Relaxed structures from a DFT study of the (111)[1-10] symmetric tilt grain boundary in θ-CuAl2

They can include metastable forms and reference structures, such as a clean host or a free molecule. Learned potentials proposed many of the starting structures, and made any amorphous part.

One form of the boundary (72 Al and 36 Cu atoms), relaxed in r2SCAN:
108
Lattice="4.2436 -6.4067 0 4.2436 6.4067 0 0 0 28.6885" pbc="T T T"
Al 3.152 -1.839 0.209
Cu 5.277 -3.244 0.448
Cu 5.274 3.173 0.439
Al 3.151 -4.64 0.682
Al 6.049 -0.934 1.224
Al 4.517 5.46 1.261
Al 3.154 2.776 1.808
Cu 5.272 1.378 2.037
Cu 1.022 1.354 2.06
Al 3.139 -0.04 2.205
Al 4.477 -2.734 2.783
Al 6.017 3.687 2.83
Al 7.382 0.961 3.442
Cu 5.278 -0.442 3.587
Cu 1.019 -0.457 3.681
Al 3.181 4.567 3.792
Al 1.838 1.875 4.372
Al 4.567 1.899 4.414
Al 3.169 -1.011 4.779
Cu 5.277 -2.27 5.141
Cu 5.307 4.129 5.391
Al 3.228 -3.732 5.508
Al 5.97 -0.015 5.996
Al 0.24 0.085 6.062
Al 3.061 3.943 6.46
Al 3.174 0.88 6.614
Cu 5.382 -4.043 6.767
Al 5.348 2.327 7.16
Al 2.745 -1.646 7.443
Cu 4.604 4.905 8.132
Cu 3.313 -4.018 8.273
Cu 3.214 2.428 8.462
Al 1.117 0.891 8.616
Al 5.361 -2.401 8.664
Al 6.85 0.068 9.039
Al 4.114 0.177 9.252
Al 5.395 2.793 9.829
Cu 3.249 -2.171 9.949
Cu 3.187 4.199 10.082
Al 1.092 -0.931 10.498
Al 3.915 -4.478 10.782
Al 2.414 1.927 10.861
Al 5.338 -1.793 11.421
Cu 3.249 -0.385 11.594
Cu 7.434 -0.369 11.629
Al 5.343 1.022 11.821
Al 2.474 -2.662 12.4
Al 3.994 3.746 12.446
Al 1.094 0.029 13.039
Cu 3.216 1.425 13.192
Cu 7.458 1.437 13.193
Al 5.335 -3.57 13.425
Al 3.979 -0.881 13.986
Al 6.687 -0.864 14.009
Al 5.335 1.839 14.554
Cu 3.213 -3.173 14.783
Cu 3.21 3.244 14.793
Al 5.337 4.64 15.026
Al 3.971 -5.46 15.605
Al 2.438 0.934 15.568
Al 5.333 -2.776 16.153
Cu 3.215 -1.378 16.381
Cu 7.466 -1.354 16.404
Al 5.349 0.04 16.549
Al 4.011 2.734 17.127
Al 2.471 -3.687 17.174
Al 1.105 -0.961 17.786
Cu 3.209 0.442 17.931
Cu 7.468 0.457 18.025
Al 5.306 -4.567 18.137
Al 6.649 -1.875 18.716
Al 3.92 -1.899 18.759
Al 5.319 1.011 19.124
Cu 3.211 2.27 19.485
Cu 3.18 -4.129 19.735
Al 5.259 3.732 19.852
Al 2.518 0.015 20.34
Al 8.248 -0.085 20.406
Al 5.426 -3.943 20.804
Al 5.313 -0.88 20.958
Cu 3.106 4.043 21.111
Al 3.139 -2.327 21.504
Al 5.742 1.646 21.787
Cu 3.883 -4.905 22.476
Cu 5.174 4.018 22.617
Cu 5.273 -2.428 22.807
Al 7.371 -0.891 22.96
Al 3.126 2.401 23.008
Al 1.638 -0.068 23.383
Al 4.373 -0.177 23.597
Al 3.092 -2.793 24.174
Cu 5.238 2.171 24.293
Cu 5.3 -4.199 24.426
Al 7.395 0.931 24.842
Al 4.573 4.478 25.126
Al 6.073 -1.927 25.205
Al 3.15 1.793 25.765
Cu 5.238 0.385 25.938
Cu 1.053 0.369 25.973
Al 3.144 -1.022 26.165
Al 6.013 2.662 26.745
Al 4.493 -3.746 26.791
Al 7.394 -0.029 27.383
Cu 1.03 -1.437 27.537
Cu 5.271 -1.425 27.537
Al 3.153 3.57 27.77
Al 4.509 0.881 28.33
Al 1.8 0.864 28.353

One form of the boundary (60 Al and 30 Cu atoms), relaxed in r2SCAN:
90
Lattice="4.2436 -6.4067 0 4.2436 6.4067 0 0 0 23.9733" pbc="T T T"
Cu 5.321 -3.703 0.128
Cu 5.326 2.689 0.166
Al 7.432 1.317 0.398
Al 4.532 5.002 0.947
Al 6.068 -1.403 0.999
Al 3.198 2.333 1.476
Cu 1.093 0.92 1.725
Cu 5.302 0.918 1.832
Al 3.233 -0.489 1.934
Al 4.554 -3.19 2.536
Al 6.112 3.217 2.547
Al 7.434 0.512 3.04
Cu 1.091 -0.894 3.274
Cu 5.329 -0.981 3.413
Al 3.2 4.092 3.522
Al 1.958 1.447 4.028
Al 4.944 1.315 4.407
Al 3.163 -1.196 4.608
Cu 5.408 3.749 4.931
Al 3.295 -3.973 5.175
Al 4.302 6.115 5.389
Al 5.47 -2.118 5.707
Cu 3.279 2.801 5.702
Cu 5.395 -4.661 6.323
Al 3.629 0.537 6.664
Al 6.338 0.554 6.787
Cu 3.129 -1.873 7.048
Al 5.252 3.201 7.322
Cu 3.2 4.763 7.252
Al 1.074 -0.32 7.817
Al 3.858 -4.052 8.162
Al 2.457 2.488 8.241
Al 5.224 -1.353 8.583
Cu 3.165 0.039 9.03
Cu 7.384 0.058 9.045
Al 5.267 1.416 9.271
Al 2.447 -2.235 9.685
Al 3.979 4.221 9.758
Al 1.034 0.499 10.425
Cu 3.164 -4.494 10.585
Cu 3.152 1.899 10.57
Al 5.281 -3.061 10.719
Al 3.909 -0.416 11.38
Al 6.609 -0.41 11.36
Al 5.284 2.311 11.954
Cu 3.167 3.703 12.115
Cu 3.162 -2.689 12.153
Al 1.055 -1.317 12.384
Al 3.955 -5.002 12.934
Al 2.419 1.403 12.985
Al 5.289 -2.333 13.463
Cu 7.395 -0.92 13.712
Cu 3.185 -0.918 13.819
Al 5.254 0.489 13.921
Al 2.376 -3.217 14.533
Al 3.933 3.19 14.523
Al 1.053 -0.512 15.027
Cu 7.396 0.894 15.261
Cu 3.158 0.981 15.4
Al 5.288 -4.092 15.509
Al 6.529 -1.447 16.015
Al 3.543 -1.315 16.394
Al 5.324 1.196 16.594
Cu 3.079 -3.749 16.917
Al 5.193 3.973 17.162
Al 4.185 -6.115 17.375
Cu 5.208 -2.801 17.688
Al 3.017 2.118 17.694
Cu 3.092 4.661 18.31
Al 4.859 -0.537 18.651
Al 2.149 -0.554 18.774
Cu 5.359 1.873 19.035
Cu 5.288 -4.763 19.239
Al 3.235 -3.201 19.308
Al 7.414 0.32 19.804
Al 4.63 4.052 20.149
Al 6.031 -2.488 20.227
Al 3.263 1.353 20.57
Cu 1.104 -0.058 21.031
Cu 5.322 -0.039 21.017
Al 3.22 -1.416 21.258
Al 4.508 -4.221 21.744
Al 6.04 2.235 21.672
Al 7.454 -0.499 22.411
Cu 5.336 -1.899 22.557
Cu 5.323 4.494 22.572
Al 3.206 3.061 22.705
Al 1.878 0.41 23.347
Al 4.578 0.416 23.367
Al 3.204 -2.311 23.941

One form of the boundary (64 Al and 32 Cu atoms), relaxed in r2SCAN:
96
Lattice="4.2436 -6.4067 0 4.2436 6.4067 0 0 0 25.4749" pbc="T T T"
Al 3.195 -2.643 0.237
Cu 5.324 -4.055 0.497
Cu 5.322 2.364 0.487
Al 7.442 0.959 0.64
Al 4.561 4.671 1.233
Al 6.082 -1.754 1.271
Al 3.211 1.934 1.859
Cu 1.097 0.528 2.062
Cu 5.302 0.537 2.074
Al 3.201 -0.857 2.224
Al 4.512 -3.548 2.815
Al 5.993 2.884 2.861
Al 7.435 0.001 3.196
Cu 1.047 -1.258 3.728
Cu 5.345 -1.255 3.708
Al 3.192 3.663 3.864
Al 1.879 1.026 4.449
Al 4.593 1.019 4.612
Al 3.222 -1.725 4.777
Al 3.082 -4.549 5.025
Cu 5.245 -3.163 5.207
Cu 5.294 3.354 5.444
Al 7.987 -0.646 5.806
Cu 1.855 -0.641 6.537
Al 3.072 3.15 6.553
Al 5.204 -1.279 6.846
Cu 3.211 -3.075 6.88
Al 5.125 -4.746 7.011
Al 3.758 0.872 7.656
Al 6.516 1.052 7.652
Al 5.285 3.622 8.125
Cu 7.343 -1.387 8.255
Cu 3.203 -1.382 8.525
Al 1.042 -0.154 8.918
Al 3.939 -3.645 9.273
Al 2.407 2.753 9.251
Al 5.301 -0.978 9.792
Cu 7.371 0.42 9.981
Cu 3.179 0.444 10.09
Al 5.269 1.874 10.198
Al 3.891 4.558 10.791
Al 2.368 -1.852 10.868
Al 1.028 0.866 11.444
Cu 3.148 -4.16 11.585
Cu 3.17 2.274 11.619
Al 5.285 -2.734 11.859
Al 6.642 -0.052 12.394
Al 3.944 -0.048 12.437
Al 5.292 2.643 12.974
Cu 3.166 -2.364 13.225
Cu 3.163 4.055 13.234
Al 1.046 -0.959 13.377
Al 3.926 -4.671 13.97
Al 2.406 1.754 14.008
Al 5.277 -1.934 14.596
Cu 3.185 -0.537 14.812
Cu 7.391 -0.528 14.8
Al 5.286 0.857 14.961
Al 2.494 -2.884 15.598
Al 3.975 3.548 15.553
Al 1.052 -0.001 15.933
Cu 3.142 1.255 16.445
Cu 7.44 1.258 16.466
Al 5.296 -3.663 16.602
Al 6.608 -1.026 17.187
Al 3.895 -1.019 17.349
Al 5.265 1.725 17.514
Al 5.405 4.549 17.763
Cu 3.242 3.163 17.944
Cu 3.194 -3.354 18.182
Al 0.5 0.646 18.543
Al 5.415 -3.15 19.291
Cu 6.632 0.641 19.274
Al 3.283 1.279 19.583
Cu 5.277 3.075 19.617
Al 3.363 4.746 19.748
Al 1.971 -1.052 20.389
Al 4.729 -0.872 20.393
Al 3.203 -3.622 20.862
Cu 1.144 1.387 20.992
Cu 5.284 1.382 21.263
Al 7.445 0.154 21.656
Al 6.08 -2.753 21.988
Al 4.549 3.645 22.011
Al 3.186 0.978 22.529
Cu 1.116 -0.42 22.718
Cu 5.308 -0.444 22.828
Al 3.218 -1.874 22.936
Al 4.597 -4.558 23.528
Al 6.12 1.852 23.605
Al 7.459 -0.866 24.182
Cu 5.339 4.16 24.322
Cu 5.317 -2.274 24.357
Al 3.203 2.734 24.597
Al 1.845 0.052 25.131
Al 4.543 0.048 25.174

One form of the boundary (128 Al and 64 Cu atoms), relaxed in r2SCAN:
192
Lattice="12.7309 6.4067 0 -4.2436 6.4067 0 0 0 25.5476" pbc="T T T"
Al 1.072 6.957 0.419
Al 9.577 6.975 0.41
Cu 3.193 5.538 0.692
Cu -1.04 5.555 0.689
Cu 7.438 5.58 0.676
Cu 7.454 11.973 0.677
Al 1.079 4.139 0.84
Al 5.321 10.581 0.839
Al 2.438 1.448 1.446
Al 3.965 7.847 1.421
Al 6.684 7.872 1.449
Al -0.286 1.449 1.451
Al 5.326 5.143 2.063
Al -3.16 5.16 2.071
Cu 7.428 3.739 2.217
Cu 7.462 10.147 2.235
Cu -1.064 3.741 2.257
Cu 3.211 3.715 2.284
Al 1.06 8.74 2.425
Al 9.562 8.739 2.46
Al 2.403 6.034 3.023
Al 8.172 6.081 3.038
Al 10.879 6.075 3.001
Al -0.345 6.091 3.067
Al 1.061 3.133 3.4
Al 5.327 9.61 3.409
Cu 3.187 8.315 3.793
Cu -1.081 1.952 3.867
Cu 7.48 8.368 3.899
Cu 3.167 1.918 3.963
Al 5.376 6.917 4.063
Al -3.204 6.817 4.181
Al 6.707 4.32 4.631
Al 8.18 10.714 4.615
Al 4.019 4.199 4.67
Al -1.823 4.261 4.705
Al 1.128 7.875 5.031
Al 0.975 4.995 5.224
Al 9.507 5.025 5.275
Al 9.566 8.248 5.291
Cu 11.545 6.533 5.385
Cu 3.193 6.492 5.463
Cu -1.067 6.485 5.637
Cu 7.525 6.572 5.575
Al 4.163 9.001 5.924
Al 1.552 2.398 6.052
Al 6.83 8.911 6.379
Al 5.362 6.231 6.71
Cu 3.928 2.452 6.757
Cu -3.324 6.407 6.824
Cu 1.011 6.429 7.1
Cu 9.595 6.505 7.108
Al 3.015 4.769 7.183
Al 7.384 11.427 7.236
Al -1.102 1.747 7.25
Al 5.949 3.835 7.727
Al -2.548 4.159 7.693
Al 3.094 7.483 7.782
Al 0.176 4.195 7.894
Al 4.438 10.71 7.968
Al -1.214 6.754 8.246
Al 7.477 6.844 8.372
Cu 5.316 8.219 8.468
Cu 0.987 1.847 8.571
Cu 9.556 8.305 8.655
Cu 0.994 8.131 8.805
Al 3.159 3.024 9.147
Al 7.41 9.529 9.062
Al 4.635 5.88 9.412
Al -3.91 5.983 9.406
Al 1.819 5.891 9.54
Al 10.345 6.018 9.505
Al -1.092 2.242 10.061
Cu 1.005 3.626 10.246
Al 3.179 8.682 10.17
Cu 5.272 10.038 10.221
Cu 9.54 10.075 10.247
Cu 5.306 3.628 10.286
Al -1.103 5.092 10.404
Al 7.403 5.089 10.431
Al 1.767 1.353 11.042
Al 6.028 7.774 11.026
Al 0.241 7.747 11.134
Al 8.747 7.784 11.061
Al 3.166 4.063 11.677
Al 7.395 10.469 11.65
Cu 1.026 5.437 11.836
Cu -3.215 5.469 11.813
Cu 5.297 5.483 11.821
Cu 9.522 5.475 11.812
Al 3.174 6.86 12.108
Al 11.642 6.873 12.091
Al 0.257 3.146 12.639
Al 4.541 9.578 12.642
Al 10.288 9.567 12.632
Al 6.08 3.159 12.651
Al -1.09 5.839 13.184
Al 7.415 5.857 13.193
Cu 1.033 0.84 13.45
Cu 1.049 7.233 13.45
Cu 5.295 7.276 13.466
Cu 9.527 7.258 13.462
Al 3.166 2.233 13.613
Al 7.409 8.675 13.614
Al 1.803 4.942 14.223
Al 4.522 4.966 14.195
Al 6.049 11.366 14.22
Al 8.773 11.365 14.225
Al 3.161 7.67 14.837
Al 11.648 7.653 14.844
Cu 1.025 2.667 15.009
Cu 1.059 9.074 14.991
Cu 9.551 9.072 15.031
Cu 5.276 9.098 15.058
Al -1.075 4.074 15.234
Al 7.428 4.073 15.199
Al -2.392 6.739 15.775
Al 0.315 6.733 15.812
Al 8.832 6.722 15.841
Al 6.084 6.78 15.797
Al 3.161 3.203 16.183
Al 7.426 9.68 16.174
Cu 5.3 4.498 16.567
Cu 9.568 10.862 16.641
Cu 1.008 4.445 16.673
Cu 5.32 10.895 16.737
Al 3.111 5.896 16.837
Al 11.691 5.997 16.955
Al 0.307 2.099 17.389
Al 1.78 8.493 17.405
Al 4.468 8.615 17.443
Al 10.31 8.552 17.479
Al 7.36 4.939 17.805
Al -1.02 7.788 18.048
Al 7.512 7.819 17.998
Al -1.079 4.565 18.065
Cu -3.058 6.281 18.159
Cu 5.294 6.321 18.237
Cu 0.963 6.241 18.349
Cu 9.554 6.328 18.41
Al 4.325 3.812 18.698
Al 6.936 10.415 18.826
Al 1.658 3.903 19.153
Al 3.125 6.582 19.484
Cu 4.56 10.361 19.531
Cu 11.811 6.407 19.597
Cu -1.108 6.309 19.882
Cu 7.476 6.384 19.874
Al 1.104 1.387 20.01
Al 5.472 8.045 19.957
Al 9.589 11.066 20.024
Al 11.036 8.654 20.466
Al 2.538 8.979 20.501
Al 5.393 5.331 20.556
Al 4.049 2.103 20.741
Al 8.311 8.619 20.667
Al 9.702 6.06 21.02
Al 1.011 5.969 21.146
Cu 3.172 4.595 21.242
Cu 7.5 10.966 21.344
Cu -1.069 4.508 21.429
Cu 7.493 4.683 21.579
Al 1.077 3.285 21.836
Al 5.328 9.79 21.921
Al 12.397 6.831 22.18
Al 3.853 6.933 22.186
Al -1.858 6.796 22.279
Al 6.668 6.923 22.314
Al 9.579 10.572 22.835
Al 5.308 4.132 22.943
Cu -1.053 2.738 23.021
Cu 3.215 2.776 22.994
Cu 7.482 9.187 23.02
Cu 3.181 9.186 23.06
Al 1.084 7.724 23.205
Al 9.59 7.721 23.178
Al -0.26 5.029 23.835
Al 2.46 5.039 23.8
Al 6.72 11.46 23.816
Al 8.247 5.067 23.908
Al 1.093 2.344 24.424
Al 5.321 8.751 24.451
Cu -1.035 7.338 24.586
Cu 3.19 7.331 24.595
Cu 11.702 7.344 24.586
Cu 7.461 7.376 24.61
Al -3.155 5.94 24.864
Al 5.314 5.954 24.882
Al -1.801 3.246 25.406
Al 3.946 3.235 25.416
Al 2.407 9.654 25.425
Al 8.231 9.667 25.413

One form of the boundary (60 Al and 30 Cu atoms), relaxed in r2SCAN:
90
Lattice="4.2436 -6.4067 0 4.2436 6.4067 0 0 0 23.8902" pbc="T T T"
Al 3.152 0.029 0.012
Cu 1.036 -1.398 0.123
Cu 5.254 -1.432 0.147
Al 3.151 -2.812 0.35
Al 6.05 0.946 0.914
Al 4.553 -5.52 0.996
Al 3.132 4.394 1.302
Cu 5.25 3.152 1.694
Cu 5.274 -3.284 1.784
Al 3.069 1.705 2.171
Al 1.731 -0.955 2.53
Al 4.575 -0.832 2.459
Al 3.159 -3.608 2.986
Al 7.283 -0.124 3.103
Cu 5.277 1.521 3.54
Cu 0.911 1.166 3.695
Al 4.009 3.77 3.843
Al 5.575 -2.866 4.295
Cu 3.28 -1.448 4.389
Cu 5.43 -0.458 5.008
Al 3.309 1.119 5.071
Al 6.154 3.142 5.331
Al 1.182 -0.738 5.539
Al 7.489 0.832 5.476
Cu 1.17 1.731 6.249
Al 7.107 -1.811 6.324
Al 4.107 -1.762 6.667
Al 5.302 0.934 7.2
Cu 3.178 -4.053 7.339
Cu 3.299 2.338 7.305
Al 5.332 3.8 7.731
Al 2.493 0.125 8.108
Al 8.26 0.123 8.118
Al 5.366 -3.622 8.614
Cu 3.228 -2.2 8.94
Cu 3.188 4.233 8.857
Al 5.333 -0.812 9.233
Al 3.978 1.912 9.71
Al 6.684 1.894 9.715
Al 5.335 4.622 10.327
Cu 3.21 -0.389 10.54
Cu 7.471 -0.41 10.514
Al 1.102 1.03 10.646
Al 4.012 -2.697 11.281
Al 2.475 3.733 11.306
Al 5.335 -0.029 11.957
Cu 3.233 1.432 12.092
Cu 7.452 1.398 12.069
Al 5.336 2.812 12.295
Al 2.437 -0.946 12.859
Al 3.934 5.52 12.942
Al 5.355 -4.394 13.248
Cu 3.237 -3.152 13.64
Cu 3.214 3.284 13.729
Al 5.418 -1.705 14.116
Al 3.912 0.832 14.404
Al 6.756 0.955 14.475
Al 5.329 3.608 14.931
Al 1.204 0.124 15.048
Cu 3.21 -1.521 15.485
Cu 7.576 -1.166 15.64
Al 4.478 -3.77 15.788
Al 2.912 2.866 16.241
Cu 5.207 1.448 16.334
Al 5.179 -1.119 17.016
Cu 3.057 0.458 16.953
Al 2.333 -3.142 17.276
Al 0.999 -0.832 17.422
Al 7.305 0.738 17.484
Cu 7.317 -1.731 18.194
Al 1.381 1.811 18.269
Al 4.38 1.762 18.613
Al 3.185 -0.934 19.145
Cu 5.188 -2.338 19.25
Cu 5.31 4.053 19.284
Al 3.155 -3.8 19.676
Al 0.227 -0.123 20.063
Al 5.994 -0.125 20.053
Al 3.121 3.622 20.559
Cu 5.3 -4.233 20.803
Cu 5.259 2.2 20.885
Al 3.154 0.812 21.178
Al 1.804 -1.894 21.66
Al 4.51 -1.912 21.655
Al 3.152 -4.622 22.272
Cu 1.016 0.41 22.459
Cu 5.277 0.389 22.485
Al 7.386 -1.03 22.591
Al 4.475 2.697 23.226
Al 6.012 -3.733 23.251

The cleaved cell (72 Al and 36 Cu atoms), relaxed in r2SCAN:
108
Lattice="4.2436 -6.4067 0 4.2436 6.4067 0 0 0 41.6885" pbc="T T F"
Al 2.424 -1.687 6.868
Cu 4.317 4.941 7.211
Al 1.108 0.894 7.392
Cu 3.384 -3.994 7.472
Cu 3.065 2.41 7.52
Al 5.337 -2.446 7.774
Al 3.985 0.193 8.232
Al 6.777 0.157 8.2
Al 5.347 2.775 8.525
Cu 3.26 -2.205 9.158
Cu 3.163 4.183 9.151
Al 1.117 -0.904 9.47
Al 3.968 -4.483 9.895
Al 2.427 1.91 9.913
Al 5.342 -1.76 10.506
Cu 7.44 -0.351 10.667
Cu 3.267 -0.341 10.674
Al 5.349 1.145 10.798
Al 2.461 -2.658 11.488
Al 3.988 3.748 11.488
Al 1.107 0.024 12.066
Cu 3.235 1.433 12.277
Cu 7.457 1.422 12.275
Al 5.345 -3.572 12.475
Al 3.991 -0.874 13.067
Al 6.703 -0.867 13.073
Al 5.343 1.834 13.63
Cu 3.23 -3.177 13.844
Cu 3.215 3.242 13.857
Al 5.348 4.64 14.074
Al 2.443 0.93 14.638
Al 3.99 -5.472 14.669
Al 5.343 -2.775 15.203
Cu 3.22 -1.386 15.45
Cu 7.482 -1.363 15.467
Al 5.358 0.031 15.605
Al 2.48 -3.702 16.23
Al 4.023 2.724 16.184
Al 1.117 -0.983 16.854
Cu 3.222 0.424 17
Cu 7.479 0.441 17.088
Al 5.317 -4.583 17.185
Al 3.925 -1.917 17.822
Al 6.66 -1.892 17.778
Al 5.331 0.987 18.189
Cu 3.222 2.252 18.538
Cu 3.19 -4.149 18.797
Al 5.275 3.71 18.916
Al 2.543 0.005 19.426
Al 8.266 -0.108 19.467
Al 5.437 -3.956 19.855
Al 5.327 -0.91 20.016
Cu 3.123 4.015 20.171
Al 3.153 -2.35 20.569
Al 5.768 1.614 20.851
Cu 3.912 -4.94 21.533
Cu 5.185 3.986 21.682
Cu 5.288 -2.461 21.863
Al 7.385 -0.92 22.019
Al 3.132 2.351 22.053
Al 1.651 -0.104 22.462
Al 4.39 -0.211 22.652
Al 3.106 -2.83 23.231
Cu 5.247 2.139 23.349
Cu 5.311 -4.228 23.49
Al 7.404 0.898 23.901
Al 4.58 4.447 24.192
Al 6.081 -1.949 24.261
Al 3.161 1.778 24.822
Cu 1.061 0.345 25.042
Cu 5.249 0.363 24.999
Al 3.15 -1.057 25.217
Al 4.495 -3.753 25.847
Al 6.015 2.643 25.818
Al 7.403 -0.044 26.463
Cu 1.038 -1.456 26.605
Cu 5.276 -1.43 26.596
Al 3.163 3.553 26.843
Al 1.821 0.861 27.411
Al 4.517 0.874 27.402
Al 3.16 -1.839 27.961
Cu 5.281 -3.236 28.186
Cu 5.281 3.167 28.214
Al 3.161 -4.642 28.41
Al 6.046 -0.934 28.981
Al 4.522 5.46 29.008
Al 3.157 2.773 29.555
Cu 1.032 1.365 29.758
Cu 5.29 1.379 29.789
Al 3.152 -0.045 29.99
Al 1.806 -2.707 30.607
Al 4.503 -2.709 30.563
Al 7.414 1.021 31.172
Cu 5.282 -0.414 31.349
Cu 1.044 -0.413 31.394
Al 3.171 4.596 31.534
Al 1.83 1.933 32.064
Al 4.553 1.924 32.151
Al 3.167 -0.896 32.724
Cu 5.28 -2.199 32.955
Cu 5.285 4.179 33.04
Al 3.221 -3.636 33.22
Al 5.993 0.087 33.734
Al 0.319 0.131 33.764
Al 3.115 3.9 34.196
Cu 5.367 -4.067 34.438
Al 3.147 1.062 34.442
Al 5.369 2.478 34.82

The cleaved cell (72 Al and 36 Cu atoms), relaxed in r2SCAN:
108
Lattice="4.2436 -6.4067 0 4.2436 6.4067 0 0 0 41.6885" pbc="T T F"
Cu 3.149 -2.204 7.072
Al 5.352 2.932 7.069
Cu 3.309 4.201 7.087
Al 1.109 -0.656 7.333
Al 3.915 -4.435 7.754
Al 2.524 1.978 7.758
Al 5.35 -1.784 8.239
Cu 3.233 -0.321 8.536
Cu 7.473 -0.323 8.55
Al 5.353 0.971 8.806
Al 2.468 -2.599 9.438
Al 3.996 3.812 9.453
Al 1.111 0.064 9.998
Cu 3.23 1.462 10.167
Cu 7.474 1.459 10.173
Al 5.35 -3.494 10.341
Al 3.997 -0.846 10.931
Al 6.699 -0.838 10.946
Al 5.348 1.835 11.536
Cu 3.234 -3.163 11.758
Cu 3.211 3.25 11.771
Al 5.346 4.651 12
Al 2.448 0.927 12.525
Al 3.982 -5.476 12.56
Al 5.342 -2.788 13.125
Cu 3.223 -1.39 13.351
Cu 7.475 -1.366 13.369
Al 5.357 0.022 13.523
Al 2.474 -3.699 14.135
Al 4.015 2.728 14.099
Al 1.112 -0.99 14.753
Cu 3.214 0.423 14.895
Cu 7.475 0.439 14.986
Al 5.312 -4.584 15.088
Al 3.928 -1.926 15.717
Al 6.652 -1.9 15.677
Al 5.323 0.982 16.096
Cu 3.21 2.241 16.45
Cu 3.185 -4.157 16.7
Al 5.261 3.705 16.83
Al 2.529 -0.013 17.324
Al 8.253 -0.115 17.377
Al 5.427 -3.977 17.772
Al 5.307 -0.915 17.926
Cu 3.103 4.009 18.077
Al 3.141 -2.366 18.475
Al 5.742 1.604 18.759
Cu 3.883 -4.942 19.447
Cu 5.169 3.98 19.585
Cu 5.272 -2.463 19.775
Al 7.363 -0.924 19.928
Al 3.116 2.367 19.98
Al 1.633 -0.099 20.354
Al 4.367 -0.209 20.562
Al 3.088 -2.823 21.141
Cu 5.231 2.142 21.262
Cu 5.289 -4.229 21.4
Al 7.385 0.896 21.814
Al 4.572 4.454 22.098
Al 6.062 -1.955 22.179
Al 3.14 1.768 22.741
Cu 5.226 0.362 22.909
Cu 1.042 0.344 22.951
Al 3.133 -1.052 23.137
Al 6.005 2.64 23.727
Al 4.474 -3.758 23.764
Al 7.383 -0.039 24.365
Cu 1.019 -1.457 24.517
Cu 5.262 -1.436 24.511
Al 3.138 3.554 24.752
Al 1.795 0.86 25.328
Al 4.5 0.869 25.316
Al 3.145 -1.837 25.886
Cu 5.258 -3.242 26.117
Cu 5.26 3.17 26.123
Al 3.138 -4.643 26.344
Al 6.031 -0.932 26.895
Al 4.499 5.464 26.925
Al 3.134 2.774 27.469
Cu 1.011 1.348 27.703
Cu 5.26 1.382 27.725
Al 3.13 -0.047 27.883
Al 4.472 -2.741 28.477
Al 6.028 3.685 28.513
Al 7.387 0.993 29.117
Cu 1.011 -0.452 29.336
Cu 5.264 -0.44 29.274
Al 3.156 4.596 29.432
Al 1.822 1.882 30.001
Al 4.604 1.921 30.1
Al 3.153 -1.042 30.467
Cu 5.273 -2.271 30.885
Cu 5.358 4.102 31.079
Al 3.208 -3.76 31.233
Al 5.897 0.026 31.646
Al 0.246 0.03 31.695
Al 3.148 3.676 31.954
Al 3.209 0.914 32.207
Cu 5.413 -4.181 32.415
Al 2.575 -1.57 33.25
Al 5.383 2.454 33.277
Al 5.339 -1.978 33.644
Cu 4.393 4.803 33.746
Cu 3.538 -3.826 33.865
Al 6.961 0.24 34.116
Cu 3.02 2.535 34.132
Al 1.217 0.638 34.304
Al 4.201 0.322 34.619
